Relaxed structures: Ba2CdPoO6

In Ba2CdPoO6, one Po atom in 4 was replaced by P, As or I. All runs used one cell of 40 atoms, in which the atoms and the lattice relaxed.

Ba2CdPoO6 (Fm-3m), relaxed in r2SCAN:
{"group": "Fm-3m", "cell": {"a": 8.54}, "sites": [["Ba", "8c", 0.25, 0.25, 0.25], ["Cd", "4a", 0, 0, 0], ["O", "24e", 0, 0, 0.2614], ["Po", "4b", 0, 0, 0.5]]}

Ba2CdPoO6 (Fm-3m), relaxed in PBEsol:
{"group": "Fm-3m", "cell": {"a": 8.502}, "sites": [["Ba", "8c", 0.25, 0.25, 0.25], ["Cd", "4a", 0, 0, 0], ["O", "24e", 0, 0, 0.2595], ["Po", "4b", 0, 0, 0.5]]}

Ba2CdPoO6 (Fm-3m), relaxed in r2SCAN+rVV10:
{"group": "Fm-3m", "cell": {"a": 8.505}, "sites": [["Ba", "8c", 0.25, 0.25, 0.25], ["Cd", "4a", 0, 0, 0], ["O", "24e", 0, 0, 0.2609], ["Po", "4b", 0, 0, 0.5]]}

P substituting for Po in Ba2CdPoO6 (Fm-3m), 1 in 4, spin-polarized, relaxed in r2SCAN:
{"group": "Pm-3m", "cell": {"a": 8.441}, "sites": [["Ba", "8g", 0.2566, 0.2566, 0.2566], ["Cd", "1a", 0, 0, 0], ["Cd", "3c", 0, 0.5, 0.5], ["O", "6e", 0, 0, 0.2617], ["O", "6f", 0.2941, 0.5, 0.5], ["O", "12h", 0, 0.242, 0.5], ["P", "1b", 0.5, 0.5, 0.5], ["Po", "3d", 0, 0, 0.5]]}

P substituting for Po in Ba2CdPoO6 (Fm-3m), 1 in 4, spin-polarized, relaxed in PBEsol:
{"group": "Pm-3m", "cell": {"a": 8.402}, "sites": [["Ba", "8g", 0.2567, 0.2567, 0.2567], ["Cd", "1a", 0, 0, 0], ["Cd", "3c", 0, 0.5, 0.5], ["O", "6e", 0, 0, 0.26], ["O", "6f", 0.2929, 0.5, 0.5], ["O", "12h", 0, 0.2438, 0.5], ["P", "1b", 0.5, 0.5, 0.5], ["Po", "3d", 0, 0, 0.5]]}

P substituting for Po in Ba2CdPoO6 (Fm-3m), 1 in 4, spin-polarized, relaxed in r2SCAN+rVV10:
{"group": "Pm-3m", "cell": {"a": 8.406}, "sites": [["Ba", "8g", 0.2564, 0.2564, 0.2564], ["Cd", "1a", 0, 0, 0], ["Cd", "3c", 0, 0.5, 0.5], ["O", "6e", 0, 0, 0.2612], ["O", "6f", 0.2933, 0.5, 0.5], ["O", "12h", 0, 0.2423, 0.5], ["P", "1b", 0.5, 0.5, 0.5], ["Po", "3d", 0, 0, 0.5]]}

As substituting for Po in Ba2CdPoO6 (Fm-3m), 1 in 4, spin-polarized, relaxed in r2SCAN:
{"group": "Pm-3m", "cell": {"a": 8.469}, "sites": [["As", "1b", 0.5, 0.5, 0.5], ["Ba", "8g", 0.2545, 0.2545, 0.2545], ["Cd", "1a", 0, 0, 0], ["Cd", "3c", 0, 0.5, 0.5], ["O", "6e", 0, 0, 0.2618], ["O", "6f", 0.2809, 0.5, 0.5], ["O", "12h", 0, 0.2407, 0.5], ["Po", "3d", 0, 0, 0.5]]}

As substituting for Po in Ba2CdPoO6 (Fm-3m), 1 in 4, spin-polarized, relaxed in PBEsol:
{"group": "Pm-3m", "cell": {"a": 8.434}, "sites": [["As", "1b", 0.5, 0.5, 0.5], ["Ba", "8g", 0.2543, 0.2543, 0.2543], ["Cd", "1a", 0, 0, 0], ["Cd", "3c", 0, 0.5, 0.5], ["O", "6e", 0, 0, 0.2599], ["O", "6f", 0.2795, 0.5, 0.5], ["O", "12h", 0, 0.2426, 0.5], ["Po", "3d", 0, 0, 0.5]]}

As substituting for Po in Ba2CdPoO6 (Fm-3m), 1 in 4, spin-polarized, relaxed in r2SCAN+rVV10:
{"group": "Pm-3m", "cell": {"a": 8.434}, "sites": [["As", "1b", 0.5, 0.5, 0.5], ["Ba", "8g", 0.2544, 0.2544, 0.2544], ["Cd", "1a", 0, 0, 0], ["Cd", "3c", 0, 0.5, 0.5], ["O", "6e", 0, 0, 0.2613], ["O", "6f", 0.2803, 0.5, 0.5], ["O", "12h", 0, 0.2411, 0.5], ["Po", "3d", 0, 0, 0.5]]}

I substituting for Po in Ba2CdPoO6 (Fm-3m), 1 in 4, relaxed in r2SCAN:
{"group": "Pm-3m", "cell": {"a": 8.53}, "sites": [["Ba", "8g", 0.2485, 0.2485, 0.2485], ["Cd", "1a", 0, 0, 0], ["Cd", "3c", 0, 0.5, 0.5], ["I", "1b", 0.5, 0.5, 0.5], ["O", "6e", 0, 0, 0.2597], ["O", "6f", 0.2777, 0.5, 0.5], ["O", "12h", 0, 0.2425, 0.5], ["Po", "3d", 0, 0, 0.5]]}

I substituting for Po in Ba2CdPoO6 (Fm-3m), 1 in 4, relaxed in PBEsol:
{"group": "Pm-3m", "cell": {"a": 8.489}, "sites": [["Ba", "8g", 0.2486, 0.2486, 0.2486], ["Cd", "1a", 0, 0, 0], ["Cd", "3c", 0, 0.5, 0.5], ["I", "1b", 0.5, 0.5, 0.5], ["O", "6e", 0, 0, 0.2582], ["O", "6f", 0.2754, 0.5, 0.5], ["O", "12h", 0, 0.2439, 0.5], ["Po", "3d", 0, 0, 0.5]]}

I substituting for Po in Ba2CdPoO6 (Fm-3m), 1 in 4, relaxed in r2SCAN+rVV10:
{"group": "Pm-3m", "cell": {"a": 8.494}, "sites": [["Ba", "8g", 0.2485, 0.2485, 0.2485], ["Cd", "1a", 0, 0, 0], ["Cd", "3c", 0, 0.5, 0.5], ["I", "1b", 0.5, 0.5, 0.5], ["O", "6e", 0, 0, 0.2593], ["O", "6f", 0.277, 0.5, 0.5], ["O", "12h", 0, 0.2429, 0.5], ["Po", "3d", 0, 0, 0.5]]}
